Relaxed structures: Pm-3m FeNi3(111) on P63/mmc Ti2GaN(0001)

1 cell of FeNi3(111) on 3 of Ti2GaN(0001), with [1-10] along [1-100]; the film is strained by +4.6% and +4.6% in the plane and −5.1% along its normal. The learned potential PET-MAD placed the film on the substrate, for up to three pairs of terminations. DFT then relaxed up to 6 Å on each side of the interface, with the rest of the substrate held and the rest of the film rigid, and the same atoms of each slab alone.

The interface (6 Fe, 6 Ga, 6 N, 18 Ni and 12 Ti atoms), relaxed in r2SCAN+rVV10:
48
Lattice="0 5.1841 0 -4.4896 -2.592 0 0 0 35.84" pbc="T T F"
Ga -1.499 -0.865 6.519
Ga -2.996 1.727 6.519
Ga -0.003 1.727 6.519
Ti -2.997 -1.728 8.676
Ti -1.5 0.864 8.676
Ti -0.004 3.456 8.676
N -2.998 0.001 9.829
N -0.005 0.001 9.829
N -1.501 2.594 9.829
Ti -1.502 -0.863 10.985
Ti -2.998 1.729 10.985
Ti -0.005 1.729 10.985
Ga -2.993 -1.728 13.12
Ga -1.496 0.864 13.12
Ga 0 3.456 13.12
Ti -4.487 -0.866 15.267
Ti -2.992 1.726 15.252
Ti -1.495 4.318 15.264
N -2.99 -0.014 16.398
N -0.008 0.004 16.396
N -1.484 2.596 16.398
Ti -4.45 0.888 17.563
Ti -1.534 0.882 17.561
Ti -2.987 3.41 17.563
Ni -2.995 -0.744 19.689
Ni -0.628 0.359 19.686
Ni -0.854 2.952 19.688
Fe -2.984 1.717 19.768
Fe -1.489 4.315 21.648
Ni -3.699 -2.135 21.693
Ni -3.78 0.44 21.695
Ni -1.479 1.676 21.693
Ni -2.247 0.421 23.649
Ni -4.481 1.732 23.65
Ni -2.227 3.012 23.648
Fe -4.481 -0.871 23.654
Ni -2.983 -0.867 25.622
Ni -0.738 0.429 25.622
Fe -2.983 1.725 25.622
Ni -0.738 3.021 25.622
Ni -3.731 0.429 27.543
Ni -1.486 1.725 27.543
Ni -3.731 3.021 27.543
Fe -1.486 4.317 27.543
Fe -4.479 -0.867 29.464
Ni -2.235 0.429 29.464
Ni -4.479 1.725 29.464
Ni -2.235 3.021 29.464

The strained slab of Pm-3m FeNi3(111) alone (6 Fe and 18 Ni atoms), relaxed in r2SCAN+rVV10:
24
Lattice="0 5.1841 0 -4.4896 -2.592 0 0 0 23.04" pbc="T T F"
Ni -2.968 -0.867 6.625
Ni -0.744 0.415 6.624
Fe -2.981 1.724 6.614
Ni -0.743 3.032 6.625
Ni -3.729 0.429 8.546
Ni -1.489 1.722 8.546
Ni -3.729 3.016 8.546
Fe -1.485 4.315 8.511
Fe -4.482 -0.876 10.514
Ni -2.238 0.42 10.512
Ni -4.482 1.716 10.512
Ni -2.237 3.013 10.512
Ni -2.984 -0.872 12.48
Ni -0.739 0.424 12.48
Fe -2.984 1.72 12.48
Ni -0.739 3.016 12.48
Ni -3.732 0.424 14.402
Ni -1.487 1.72 14.402
Ni -3.732 3.016 14.402
Fe -1.487 4.312 14.402
Fe -4.48 -0.872 16.323
Ni -2.235 0.424 16.323
Ni -4.48 1.72 16.323
Ni -2.235 3.016 16.323
